Relaxed structures from a DFT study of an adlayer of atomic H on Ir(111)

They can include metastable forms and reference structures, such as a clean host or a free molecule. Learned potentials proposed many of the starting structures, and made any amorphous part.

A slab (H12Ir96), relaxed in rev-vdW-DF2 with the first 64 atoms held:
108
Lattice="10.9144 0 0 -5.4572 9.4522 0 0 0 25" pbc="T T F"
Ir 1.364 0.788 6
Ir 4.093 0.788 6
Ir 6.822 0.788 6
Ir 9.55 0.788 6
Ir 0 3.151 6
Ir 2.729 3.151 6
Ir 5.457 3.151 6
Ir 8.186 3.151 6
Ir -1.364 5.514 6
Ir 1.364 5.514 6
Ir 4.093 5.514 6
Ir 6.822 5.514 6
Ir -2.729 7.877 6
Ir 0 7.877 6
Ir 2.729 7.877 6
Ir 5.457 7.877 6
Ir 0 0 8.228
Ir 2.729 0 8.228
Ir 5.457 0 8.228
Ir 8.186 0 8.228
Ir -1.364 2.363 8.228
Ir 1.364 2.363 8.228
Ir 4.093 2.363 8.228
Ir 6.822 2.363 8.228
Ir -2.729 4.726 8.228
Ir 0 4.726 8.228
Ir 2.729 4.726 8.228
Ir 5.457 4.726 8.228
Ir -4.093 7.089 8.228
Ir -1.364 7.089 8.228
Ir 1.364 7.089 8.228
Ir 4.093 7.089 8.228
Ir 0 1.575 10.456
Ir 2.729 1.575 10.456
Ir 5.457 1.575 10.456
Ir 8.186 1.575 10.456
Ir -1.364 3.938 10.456
Ir 1.364 3.938 10.456
Ir 4.093 3.938 10.456
Ir 6.822 3.938 10.456
Ir -2.729 6.301 10.456
Ir 0 6.301 10.456
Ir 2.729 6.301 10.456
Ir 5.457 6.301 10.456
Ir -4.093 8.665 10.456
Ir -1.364 8.665 10.456
Ir 1.364 8.665 10.456
Ir 4.093 8.665 10.456
Ir 1.364 0.788 12.684
Ir 4.093 0.788 12.684
Ir 6.822 0.788 12.684
Ir 9.55 0.788 12.684
Ir 0 3.151 12.684
Ir 2.729 3.151 12.684
Ir 5.457 3.151 12.684
Ir 8.186 3.151 12.684
Ir -1.364 5.514 12.684
Ir 1.364 5.514 12.684
Ir 4.093 5.514 12.684
Ir 6.822 5.514 12.684
Ir -2.729 7.877 12.684
Ir 0 7.877 12.684
Ir 2.729 7.877 12.684
Ir 5.457 7.877 12.684
Ir 2.739 0.002 14.918
Ir -1.341 2.355 14.921
Ir 1.382 2.361 14.941
Ir 4.098 2.359 14.932
Ir 6.824 2.356 14.905
Ir -2.724 4.718 14.903
Ir 0.024 4.718 14.923
Ir 2.733 4.715 14.93
Ir 5.453 4.719 14.913
Ir -4.089 7.089 14.915
Ir -1.348 7.09 14.906
Ir 1.378 7.075 14.929
Ir 4.099 7.073 14.913
Ir 0.009 9.448 14.911
Ir 2.742 9.44 14.905
Ir -5.443 9.45 14.916
Ir 2.765 1.546 17.131
Ir 8.193 1.532 17.081
Ir 5.477 1.556 17.137
Ir 4.129 3.929 17.126
Ir 6.829 3.942 17.085
Ir -1.366 3.961 17.11
Ir -2.704 6.291 17.063
Ir -0.008 6.309 17.139
Ir 2.754 6.306 17.131
Ir 5.486 6.296 17.13
Ir -4.062 8.633 17.133
Ir -1.348 8.647 17.064
Ir 1.386 8.659 17.135
Ir 4.102 8.659 17.062
Ir 0.012 1.51 17.188
Ir 1.408 3.948 17.172
H 0.004 3.133 18.11
H 8.174 3.19 18.139
H 2.782 1.524 18.731
H 5.508 1.535 18.735
H 4.224 3.916 18.723
H 1.708 4.055 18.736
H -0.013 6.293 18.739
H 5.521 6.282 18.73
H 2.807 6.351 18.729
H -3.966 8.555 18.729
H 1.428 8.657 18.734
H 0.026 1.177 18.751

A slab (H12Ir96), relaxed in rev-vdW-DF2 with the first 64 atoms held:
108
Lattice="10.9144 0 0 -5.4572 9.4522 0 0 0 25" pbc="T T F"
Ir 1.364 0.788 6
Ir 4.093 0.788 6
Ir 6.822 0.788 6
Ir 9.55 0.788 6
Ir 0 3.151 6
Ir 2.729 3.151 6
Ir 5.457 3.151 6
Ir 8.186 3.151 6
Ir -1.364 5.514 6
Ir 1.364 5.514 6
Ir 4.093 5.514 6
Ir 6.822 5.514 6
Ir -2.729 7.877 6
Ir 0 7.877 6
Ir 2.729 7.877 6
Ir 5.457 7.877 6
Ir 0 0 8.228
Ir 2.729 0 8.228
Ir 5.457 0 8.228
Ir 8.186 0 8.228
Ir -1.364 2.363 8.228
Ir 1.364 2.363 8.228
Ir 4.093 2.363 8.228
Ir 6.822 2.363 8.228
Ir -2.729 4.726 8.228
Ir 0 4.726 8.228
Ir 2.729 4.726 8.228
Ir 5.457 4.726 8.228
Ir -4.093 7.089 8.228
Ir -1.364 7.089 8.228
Ir 1.364 7.089 8.228
Ir 4.093 7.089 8.228
Ir 0 1.575 10.456
Ir 2.729 1.575 10.456
Ir 5.457 1.575 10.456
Ir 8.186 1.575 10.456
Ir -1.364 3.938 10.456
Ir 1.364 3.938 10.456
Ir 4.093 3.938 10.456
Ir 6.822 3.938 10.456
Ir -2.729 6.301 10.456
Ir 0 6.301 10.456
Ir 2.729 6.301 10.456
Ir 5.457 6.301 10.456
Ir -4.093 8.665 10.456
Ir -1.364 8.665 10.456
Ir 1.364 8.665 10.456
Ir 4.093 8.665 10.456
Ir 1.364 0.788 12.684
Ir 4.093 0.788 12.684
Ir 6.822 0.788 12.684
Ir 9.55 0.788 12.684
Ir 0 3.151 12.684
Ir 2.729 3.151 12.684
Ir 5.457 3.151 12.684
Ir 8.186 3.151 12.684
Ir -1.364 5.514 12.684
Ir 1.364 5.514 12.684
Ir 4.093 5.514 12.684
Ir 6.822 5.514 12.684
Ir -2.729 7.877 12.684
Ir 0 7.877 12.684
Ir 2.729 7.877 12.684
Ir 5.457 7.877 12.684
Ir 2.738 -0.001 14.899
Ir -1.354 2.358 14.91
Ir 1.377 2.354 14.919
Ir 4.097 2.35 14.923
Ir 6.825 2.353 14.909
Ir -2.719 4.716 14.902
Ir 0.01 4.725 14.899
Ir 2.729 4.72 14.904
Ir 5.457 4.712 14.893
Ir -4.083 7.084 14.91
Ir -1.351 7.08 14.919
Ir 1.368 7.077 14.923
Ir 4.097 7.079 14.909
Ir -5.448 9.442 14.902
Ir 0.001 9.446 14.904
Ir 2.729 9.439 14.893
Ir 8.215 1.532 17.085
Ir 0.003 1.555 17.141
Ir -1.333 3.92 17.082
Ir 1.353 3.927 17.081
Ir 4.113 3.955 17.108
Ir 6.834 3.951 17.108
Ir -2.725 6.281 17.141
Ir 5.487 6.258 17.085
Ir -4.062 8.646 17.082
Ir -1.376 8.653 17.081
Ir 1.385 8.681 17.108
Ir 4.105 8.677 17.108
Ir 2.73 1.511 17.193
Ir 5.488 1.519 17.197
Ir 0.002 6.237 17.193
Ir 2.76 6.245 17.197
H 2.708 3.074 18.126
H 5.43 3.116 18.142
H 8.19 3.149 18.123
H -0.021 7.801 18.126
H 2.701 7.842 18.142
H 5.461 7.875 18.123
H 2.764 1.087 18.735
H 0.007 1.546 18.741
H 0.035 5.813 18.735
H -2.721 6.272 18.741
H 5.532 1.161 18.754
H 2.803 5.887 18.754

A slab (H12Ir96), relaxed in rev-vdW-DF2 with the first 64 atoms held:
108
Lattice="10.9144 0 0 -5.4572 9.4522 0 0 0 25" pbc="T T F"
Ir 1.364 0.788 6
Ir 4.093 0.788 6
Ir 6.822 0.788 6
Ir 9.55 0.788 6
Ir 0 3.151 6
Ir 2.729 3.151 6
Ir 5.457 3.151 6
Ir 8.186 3.151 6
Ir -1.364 5.514 6
Ir 1.364 5.514 6
Ir 4.093 5.514 6
Ir 6.822 5.514 6
Ir -2.729 7.877 6
Ir 0 7.877 6
Ir 2.729 7.877 6
Ir 5.457 7.877 6
Ir 0 0 8.228
Ir 2.729 0 8.228
Ir 5.457 0 8.228
Ir 8.186 0 8.228
Ir -1.364 2.363 8.228
Ir 1.364 2.363 8.228
Ir 4.093 2.363 8.228
Ir 6.822 2.363 8.228
Ir -2.729 4.726 8.228
Ir 0 4.726 8.228
Ir 2.729 4.726 8.228
Ir 5.457 4.726 8.228
Ir -4.093 7.089 8.228
Ir -1.364 7.089 8.228
Ir 1.364 7.089 8.228
Ir 4.093 7.089 8.228
Ir 0 1.575 10.456
Ir 2.729 1.575 10.456
Ir 5.457 1.575 10.456
Ir 8.186 1.575 10.456
Ir -1.364 3.938 10.456
Ir 1.364 3.938 10.456
Ir 4.093 3.938 10.456
Ir 6.822 3.938 10.456
Ir -2.729 6.301 10.456
Ir 0 6.301 10.456
Ir 2.729 6.301 10.456
Ir 5.457 6.301 10.456
Ir -4.093 8.665 10.456
Ir -1.364 8.665 10.456
Ir 1.364 8.665 10.456
Ir 4.093 8.665 10.456
Ir 1.364 0.788 12.684
Ir 4.093 0.788 12.684
Ir 6.822 0.788 12.684
Ir 9.55 0.788 12.684
Ir 0 3.151 12.684
Ir 2.729 3.151 12.684
Ir 5.457 3.151 12.684
Ir 8.186 3.151 12.684
Ir -1.364 5.514 12.684
Ir 1.364 5.514 12.684
Ir 4.093 5.514 12.684
Ir 6.822 5.514 12.684
Ir -2.729 7.877 12.684
Ir 0 7.877 12.684
Ir 2.729 7.877 12.684
Ir 5.457 7.877 12.684
Ir -1.355 2.352 14.92
Ir 1.373 2.354 14.918
Ir 4.096 2.353 14.911
Ir 6.837 2.353 14.911
Ir -2.716 4.711 14.902
Ir 0.007 4.721 14.899
Ir 2.729 4.72 14.905
Ir 5.46 4.717 14.892
Ir -4.08 7.084 14.909
Ir -1.353 7.075 14.916
Ir 1.372 7.074 14.923
Ir 4.096 7.082 14.917
Ir -5.452 9.444 14.902
Ir -2.726 9.45 14.899
Ir 0.006 9.438 14.892
Ir 2.736 9.445 14.907
Ir 5.477 1.524 17.08
Ir 0.019 1.556 17.132
Ir -1.332 3.93 17.078
Ir 1.353 3.924 17.08
Ir 4.117 3.939 17.11
Ir 6.837 3.953 17.116
Ir -2.722 6.282 17.137
Ir 5.494 6.254 17.086
Ir -4.058 8.647 17.083
Ir -1.364 8.663 17.084
Ir 1.365 8.685 17.108
Ir 4.116 8.661 17.105
Ir 2.747 1.508 17.204
Ir 8.207 1.523 17.21
Ir 0.003 6.237 17.197
Ir 2.759 6.241 17.193
H 2.712 3.069 18.131
H 8.161 3.097 18.138
H 5.45 3.184 18.146
H -0.026 7.815 18.132
H 2.695 7.812 18.13
H 5.464 7.869 18.129
H 2.795 1.087 18.746
H 0.035 1.56 18.732
H 0.037 5.824 18.742
H 2.803 5.872 18.747
H -2.713 6.274 18.737
H 8.235 1.147 18.761

A slab (H12Ir96), relaxed in rev-vdW-DF2 with the first 64 atoms held:
108
Lattice="10.9144 0 0 -5.4572 9.4522 0 0 0 25" pbc="T T F"
Ir 1.364 0.788 6
Ir 4.093 0.788 6
Ir 6.822 0.788 6
Ir 9.55 0.788 6
Ir 0 3.151 6
Ir 2.729 3.151 6
Ir 5.457 3.151 6
Ir 8.186 3.151 6
Ir -1.364 5.514 6
Ir 1.364 5.514 6
Ir 4.093 5.514 6
Ir 6.822 5.514 6
Ir -2.729 7.877 6
Ir 0 7.877 6
Ir 2.729 7.877 6
Ir 5.457 7.877 6
Ir 0 0 8.228
Ir 2.729 0 8.228
Ir 5.457 0 8.228
Ir 8.186 0 8.228
Ir -1.364 2.363 8.228
Ir 1.364 2.363 8.228
Ir 4.093 2.363 8.228
Ir 6.822 2.363 8.228
Ir -2.729 4.726 8.228
Ir 0 4.726 8.228
Ir 2.729 4.726 8.228
Ir 5.457 4.726 8.228
Ir -4.093 7.089 8.228
Ir -1.364 7.089 8.228
Ir 1.364 7.089 8.228
Ir 4.093 7.089 8.228
Ir 0 1.575 10.456
Ir 2.729 1.575 10.456
Ir 5.457 1.575 10.456
Ir 8.186 1.575 10.456
Ir -1.364 3.938 10.456
Ir 1.364 3.938 10.456
Ir 4.093 3.938 10.456
Ir 6.822 3.938 10.456
Ir -2.729 6.301 10.456
Ir 0 6.301 10.456
Ir 2.729 6.301 10.456
Ir 5.457 6.301 10.456
Ir -4.093 8.664 10.456
Ir -1.364 8.664 10.456
Ir 1.364 8.664 10.456
Ir 4.093 8.664 10.456
Ir 1.364 0.788 12.684
Ir 4.093 0.788 12.684
Ir 6.822 0.788 12.684
Ir 9.55 0.788 12.684
Ir 0 3.151 12.684
Ir 2.729 3.151 12.684
Ir 5.457 3.151 12.684
Ir 8.186 3.151 12.684
Ir -1.364 5.514 12.684
Ir 1.364 5.514 12.684
Ir 4.093 5.514 12.684
Ir 6.822 5.514 12.684
Ir -2.729 7.877 12.684
Ir 0 7.877 12.684
Ir 2.729 7.877 12.684
Ir 5.457 7.877 12.684
Ir -1.356 2.355 14.917
Ir 1.375 2.356 14.918
Ir 4.101 2.355 14.917
Ir 6.832 2.356 14.918
Ir -2.717 4.719 14.935
Ir 0.01 4.722 14.917
Ir 2.74 4.719 14.935
Ir 5.468 4.722 14.917
Ir -4.085 7.081 14.917
Ir -1.354 7.082 14.918
Ir 1.372 7.082 14.917
Ir 4.103 7.082 14.918
Ir -5.446 9.445 14.935
Ir -2.719 9.448 14.917
Ir 0.012 9.445 14.935
Ir 2.738 9.448 14.917
Ir 0.012 1.569 17.132
Ir 2.741 1.568 17.067
Ir 5.47 1.568 17.132
Ir 8.198 1.568 17.067
Ir -1.348 3.929 17.133
Ir 1.376 3.931 17.132
Ir 4.109 3.929 17.133
Ir 6.833 3.931 17.132
Ir -2.717 6.295 17.132
Ir 0.012 6.294 17.067
Ir 2.741 6.294 17.132
Ir 5.47 6.294 17.067
Ir -4.077 8.655 17.133
Ir -1.352 8.657 17.132
Ir 1.38 8.655 17.133
Ir 4.105 8.657 17.132
H 0.036 1.554 18.732
H 5.496 1.552 18.731
H -1.321 3.916 18.733
H 1.404 3.916 18.732
H 4.137 3.913 18.733
H 6.86 3.916 18.731
H -2.692 6.28 18.732
H 2.767 6.279 18.732
H -4.052 8.64 18.733
H -1.328 8.644 18.732
H 1.405 8.638 18.733
H 4.129 8.643 18.732

A slab (H12Ir96), relaxed in rev-vdW-DF2 with the first 64 atoms held:
108
Lattice="10.9144 0 0 -5.4572 9.4522 0 0 0 25" pbc="T T F"
Ir 1.364 0.788 6
Ir 4.093 0.788 6
Ir 6.822 0.788 6
Ir 9.55 0.788 6
Ir 0 3.151 6
Ir 2.729 3.151 6
Ir 5.457 3.151 6
Ir 8.186 3.151 6
Ir -1.364 5.514 6
Ir 1.364 5.514 6
Ir 4.093 5.514 6
Ir 6.822 5.514 6
Ir -2.729 7.877 6
Ir 0 7.877 6
Ir 2.729 7.877 6
Ir 5.457 7.877 6
Ir 0 0 8.228
Ir 2.729 0 8.228
Ir 5.457 0 8.228
Ir 8.186 0 8.228
Ir -1.364 2.363 8.228
Ir 1.364 2.363 8.228
Ir 4.093 2.363 8.228
Ir 6.822 2.363 8.228
Ir -2.729 4.726 8.228
Ir 0 4.726 8.228
Ir 2.729 4.726 8.228
Ir 5.457 4.726 8.228
Ir -4.093 7.089 8.228
Ir -1.364 7.089 8.228
Ir 1.364 7.089 8.228
Ir 4.093 7.089 8.228
Ir 0 1.575 10.456
Ir 2.729 1.575 10.456
Ir 5.457 1.575 10.456
Ir 8.186 1.575 10.456
Ir -1.364 3.938 10.456
Ir 1.364 3.938 10.456
Ir 4.093 3.938 10.456
Ir 6.822 3.938 10.456
Ir -2.729 6.301 10.456
Ir 0 6.301 10.456
Ir 2.729 6.301 10.456
Ir 5.457 6.301 10.456
Ir -4.093 8.664 10.456
Ir -1.364 8.664 10.456
Ir 1.364 8.664 10.456
Ir 4.093 8.664 10.456
Ir 1.364 0.788 12.684
Ir 4.093 0.788 12.684
Ir 6.822 0.788 12.684
Ir 9.55 0.788 12.684
Ir 0 3.151 12.684
Ir 2.729 3.151 12.684
Ir 5.457 3.151 12.684
Ir 8.186 3.151 12.684
Ir -1.364 5.514 12.684
Ir 1.364 5.514 12.684
Ir 4.093 5.514 12.684
Ir 6.822 5.514 12.684
Ir -2.729 7.877 12.684
Ir 0 7.877 12.684
Ir 2.729 7.877 12.684
Ir 5.457 7.877 12.684
Ir -1.344 2.355 14.913
Ir 1.377 2.353 14.929
Ir 4.095 2.359 14.917
Ir 6.831 2.355 14.909
Ir -2.72 4.719 14.92
Ir 0.019 4.715 14.921
Ir 2.744 4.721 14.934
Ir 5.466 4.724 14.932
Ir -4.09 7.085 14.917
Ir -1.355 7.081 14.909
Ir 1.385 7.081 14.913
Ir 4.106 7.079 14.929
Ir -5.441 9.447 14.934
Ir 0.009 9.445 14.92
Ir 2.747 9.441 14.921
Ir -2.72 9.45 14.932
Ir 0.002 1.57 17.126
Ir 2.754 1.567 17.125
Ir 5.484 1.57 17.065
Ir 8.191 1.57 17.063
Ir -1.353 3.943 17.136
Ir 1.377 3.939 17.128
Ir 4.117 3.92 17.13
Ir 6.843 3.92 17.14
Ir -2.703 6.296 17.065
Ir 0.005 6.297 17.063
Ir 2.731 6.296 17.126
Ir 5.482 6.293 17.125
Ir -4.069 8.646 17.13
Ir -1.343 8.646 17.14
Ir 1.375 8.668 17.136
Ir 4.105 8.665 17.128
H 0.007 1.558 18.725
H 2.794 1.551 18.724
H -1.322 3.948 18.736
H 1.391 3.939 18.727
H 4.144 3.894 18.728
H 6.884 3.864 18.739
H 2.739 6.28 18.725
H 5.524 6.277 18.724
H -4.045 8.621 18.728
H -1.306 8.59 18.739
H 1.4 8.658 18.736
H 4.117 8.666 18.727

A slab (H12Ir96), relaxed in rev-vdW-DF2 with the first 64 atoms held:
108
Lattice="10.9144 0 0 -5.4572 9.4522 0 0 0 25" pbc="T T F"
Ir 1.364 0.788 6
Ir 4.093 0.788 6
Ir 6.822 0.788 6
Ir 9.55 0.788 6
Ir 0 3.151 6
Ir 2.729 3.151 6
Ir 5.457 3.151 6
Ir 8.186 3.151 6
Ir -1.364 5.514 6
Ir 1.364 5.514 6
Ir 4.093 5.514 6
Ir 6.822 5.514 6
Ir -2.729 7.877 6
Ir 0 7.877 6
Ir 2.729 7.877 6
Ir 5.457 7.877 6
Ir 0 0 8.228
Ir 2.729 0 8.228
Ir 5.457 0 8.228
Ir 8.186 0 8.228
Ir -1.364 2.363 8.228
Ir 1.364 2.363 8.228
Ir 4.093 2.363 8.228
Ir 6.822 2.363 8.228
Ir -2.729 4.726 8.228
Ir 0 4.726 8.228
Ir 2.729 4.726 8.228
Ir 5.457 4.726 8.228
Ir -4.093 7.089 8.228
Ir -1.364 7.089 8.228
Ir 1.364 7.089 8.228
Ir 4.093 7.089 8.228
Ir 0 1.575 10.456
Ir 2.729 1.575 10.456
Ir 5.457 1.575 10.456
Ir 8.186 1.575 10.456
Ir -1.364 3.938 10.456
Ir 1.364 3.938 10.456
Ir 4.093 3.938 10.456
Ir 6.822 3.938 10.456
Ir -2.729 6.301 10.456
Ir 0 6.301 10.456
Ir 2.729 6.301 10.456
Ir 5.457 6.301 10.456
Ir -4.093 8.664 10.456
Ir -1.364 8.664 10.456
Ir 1.364 8.664 10.456
Ir 4.093 8.664 10.456
Ir 1.364 0.788 12.684
Ir 4.093 0.788 12.684
Ir 6.822 0.788 12.684
Ir 9.55 0.788 12.684
Ir 0 3.151 12.684
Ir 2.729 3.151 12.684
Ir 5.457 3.151 12.684
Ir 8.186 3.151 12.684
Ir -1.364 5.514 12.684
Ir 1.364 5.514 12.684
Ir 4.093 5.514 12.684
Ir 6.822 5.514 12.684
Ir -2.729 7.877 12.684
Ir 0 7.877 12.684
Ir 2.729 7.877 12.684
Ir 5.457 7.877 12.684
Ir 2.74 0.002 14.92
Ir -1.346 2.362 14.922
Ir 1.378 2.364 14.929
Ir 4.101 2.361 14.934
Ir 6.826 2.364 14.911
Ir -2.721 4.714 14.918
Ir 0.019 4.72 14.932
Ir 2.738 4.716 14.934
Ir 5.464 4.717 14.932
Ir -4.087 7.08 14.923
Ir -1.353 7.083 14.914
Ir 1.376 7.075 14.931
Ir 4.101 7.072 14.915
Ir -5.442 9.449 14.919
Ir 2.742 9.445 14.911
Ir 0.011 9.451 14.915
Ir -0.002 1.556 17.133
Ir 2.746 1.557 17.129
Ir 5.481 1.558 17.13
Ir 8.203 1.557 17.064
Ir -1.359 3.933 17.135
Ir 1.377 3.929 17.125
Ir 4.108 3.931 17.13
Ir 6.844 3.929 17.129
Ir -2.706 6.299 17.068
Ir -0.005 6.305 17.137
Ir 2.749 6.303 17.13
Ir 5.476 6.304 17.132
Ir -4.071 8.646 17.136
Ir -1.352 8.649 17.067
Ir 1.384 8.664 17.14
Ir 4.101 8.664 17.064
H -0.009 1.523 18.733
H 2.775 1.531 18.728
H 5.511 1.537 18.73
H -1.343 3.914 18.734
H 1.4 3.917 18.724
H 4.127 3.919 18.729
H 6.882 3.913 18.729
H -0.009 6.312 18.737
H 2.784 6.303 18.729
H 5.509 6.304 18.732
H -4.033 8.619 18.735
H 1.433 8.667 18.739

A slab (H16Ir96), relaxed in rev-vdW-DF2 with the first 64 atoms held:
112
Lattice="10.9144 0 0 -5.4572 9.4522 0 0 0 25" pbc="T T F"
Ir 1.364 0.788 6
Ir 4.093 0.788 6
Ir 6.822 0.788 6
Ir 9.55 0.788 6
Ir 0 3.151 6
Ir 2.729 3.151 6
Ir 5.457 3.151 6
Ir 8.186 3.151 6
Ir -1.364 5.514 6
Ir 1.364 5.514 6
Ir 4.093 5.514 6
Ir 6.822 5.514 6
Ir -2.729 7.877 6
Ir 0 7.877 6
Ir 2.729 7.877 6
Ir 5.457 7.877 6
Ir 0 0 8.228
Ir 2.729 0 8.228
Ir 5.457 0 8.228
Ir 8.186 0 8.228
Ir -1.364 2.363 8.228
Ir 1.364 2.363 8.228
Ir 4.093 2.363 8.228
Ir 6.822 2.363 8.228
Ir -2.729 4.726 8.228
Ir 0 4.726 8.228
Ir 2.729 4.726 8.228
Ir 5.457 4.726 8.228
Ir -4.093 7.089 8.228
Ir -1.364 7.089 8.228
Ir 1.364 7.089 8.228
Ir 4.093 7.089 8.228
Ir 0 1.575 10.456
Ir 2.729 1.575 10.456
Ir 5.457 1.575 10.456
Ir 8.186 1.575 10.456
Ir -1.364 3.938 10.456
Ir 1.364 3.938 10.456
Ir 4.093 3.938 10.456
Ir 6.822 3.938 10.456
Ir -2.729 6.301 10.456
Ir 0 6.301 10.456
Ir 2.729 6.301 10.456
Ir 5.457 6.301 10.456
Ir -4.093 8.665 10.456
Ir -1.364 8.665 10.456
Ir 1.364 8.665 10.456
Ir 4.093 8.665 10.456
Ir 1.364 0.788 12.684
Ir 4.093 0.788 12.684
Ir 6.822 0.788 12.684
Ir 9.55 0.788 12.684
Ir 0 3.151 12.684
Ir 2.729 3.151 12.684
Ir 5.457 3.151 12.684
Ir 8.186 3.151 12.684
Ir -1.364 5.514 12.684
Ir 1.364 5.514 12.684
Ir 4.093 5.514 12.684
Ir 6.822 5.514 12.684
Ir -2.729 7.877 12.684
Ir 0 7.877 12.684
Ir 2.729 7.877 12.684
Ir 5.457 7.877 12.684
Ir -1.355 2.35 14.918
Ir 1.373 2.35 14.918
Ir 4.102 2.35 14.918
Ir 6.83 2.35 14.918
Ir -2.724 4.718 14.896
Ir 0.005 4.718 14.896
Ir 2.733 4.718 14.896
Ir 5.462 4.718 14.896
Ir -4.084 7.076 14.918
Ir -1.355 7.076 14.918
Ir 1.373 7.076 14.918
Ir 4.102 7.076 14.918
Ir -5.453 9.444 14.896
Ir -2.724 9.444 14.896
Ir 0.004 9.444 14.896
Ir 2.733 9.444 14.896
Ir -1.35 3.932 17.093
Ir 1.379 3.932 17.093
Ir 4.107 3.932 17.093
Ir 6.836 3.932 17.094
Ir -4.079 8.658 17.093
Ir -1.35 8.658 17.093
Ir 1.378 8.658 17.093
Ir 4.107 8.658 17.093
Ir 0.02 1.507 17.184
Ir 2.748 1.507 17.184
Ir 5.477 1.507 17.184
Ir 8.206 1.507 17.184
Ir -2.709 6.233 17.184
Ir 0.02 6.233 17.184
Ir 2.748 6.233 17.184
Ir 5.477 6.233 17.184
H -0.013 3.082 18.128
H 2.716 3.082 18.129
H 5.444 3.082 18.129
H 8.171 3.082 18.128
H -2.742 7.808 18.128
H -0.013 7.808 18.129
H 2.715 7.808 18.129
H 5.444 7.809 18.128
H 0.052 1.151 18.742
H 2.78 1.151 18.742
H 5.51 1.151 18.741
H 8.238 1.152 18.742
H -2.677 5.878 18.742
H 0.052 5.877 18.742
H 2.781 5.877 18.741
H 5.509 5.878 18.741

A slab (H16Ir96), relaxed in rev-vdW-DF2 with the first 64 atoms held:
112
Lattice="10.9144 0 0 -5.4572 9.4522 0 0 0 25" pbc="T T F"
Ir 1.364 0.788 6
Ir 4.093 0.788 6
Ir 6.822 0.788 6
Ir 9.55 0.788 6
Ir 0 3.151 6
Ir 2.729 3.151 6
Ir 5.457 3.151 6
Ir 8.186 3.151 6
Ir -1.364 5.514 6
Ir 1.364 5.514 6
Ir 4.093 5.514 6
Ir 6.822 5.514 6
Ir -2.729 7.877 6
Ir 0 7.877 6
Ir 2.729 7.877 6
Ir 5.457 7.877 6
Ir 0 0 8.228
Ir 2.729 0 8.228
Ir 5.457 0 8.228
Ir 8.186 0 8.228
Ir -1.364 2.363 8.228
Ir 1.364 2.363 8.228
Ir 4.093 2.363 8.228
Ir 6.822 2.363 8.228
Ir -2.729 4.726 8.228
Ir 0 4.726 8.228
Ir 2.729 4.726 8.228
Ir 5.457 4.726 8.228
Ir -4.093 7.089 8.228
Ir -1.364 7.089 8.228
Ir 1.364 7.089 8.228
Ir 4.093 7.089 8.228
Ir 0 1.575 10.456
Ir 2.729 1.575 10.456
Ir 5.457 1.575 10.456
Ir 8.186 1.575 10.456
Ir -1.364 3.938 10.456
Ir 1.364 3.938 10.456
Ir 4.093 3.938 10.456
Ir 6.822 3.938 10.456
Ir -2.729 6.301 10.456
Ir 0 6.301 10.456
Ir 2.729 6.301 10.456
Ir 5.457 6.301 10.456
Ir -4.093 8.665 10.456
Ir -1.364 8.665 10.456
Ir 1.364 8.665 10.456
Ir 4.093 8.665 10.456
Ir 1.364 0.788 12.684
Ir 4.093 0.788 12.684
Ir 6.822 0.788 12.684
Ir 9.55 0.788 12.684
Ir 0 3.151 12.684
Ir 2.729 3.151 12.684
Ir 5.457 3.151 12.684
Ir 8.186 3.151 12.684
Ir -1.364 5.514 12.684
Ir 1.364 5.514 12.684
Ir 4.093 5.514 12.684
Ir 6.822 5.514 12.684
Ir -2.729 7.877 12.684
Ir 0 7.877 12.684
Ir 2.729 7.877 12.684
Ir 5.457 7.877 12.684
Ir 1.367 2.35 14.907
Ir 4.102 2.353 14.911
Ir 6.829 2.353 14.916
Ir 9.553 2.35 14.915
Ir 0.002 4.723 14.896
Ir 2.732 4.728 14.896
Ir 5.461 4.723 14.893
Ir 8.186 4.72 14.89
Ir -4.086 7.083 14.931
Ir -1.363 7.077 14.913
Ir 1.371 7.078 14.918
Ir 4.106 7.084 14.918
Ir -5.451 9.44 14.913
Ir -2.734 9.434 14.893
Ir 0.006 9.443 14.895
Ir 2.735 9.446 14.894
Ir 2.748 1.53 17.072
Ir -1.357 3.943 17.087
Ir 1.376 3.926 17.09
Ir 4.107 3.931 17.101
Ir 6.832 3.937 17.091
Ir -1.35 8.678 17.087
Ir 1.373 8.665 17.092
Ir 4.087 8.663 17.095
Ir 0.011 1.527 17.193
Ir 5.458 1.513 17.199
Ir 8.195 1.514 17.182
Ir -2.703 6.233 17.173
Ir 0.013 6.242 17.183
Ir 2.747 6.239 17.186
Ir 5.468 6.236 17.163
Ir -4.067 8.704 17.262
H -0.013 3.115 18.126
H 2.732 3.144 18.127
H 5.435 3.083 18.139
H 8.172 3.092 18.125
H -2.798 7.748 18.147
H -0.007 7.813 18.124
H 2.703 7.805 18.136
H 5.463 7.801 18.123
H 8.21 1.156 18.739
H -2.702 5.893 18.736
H 0.041 5.886 18.741
H 2.776 5.883 18.743
H 5.53 5.897 18.725
H 5.471 1.149 18.754
H -0.065 1.256 18.762
H -4.007 9.076 18.81
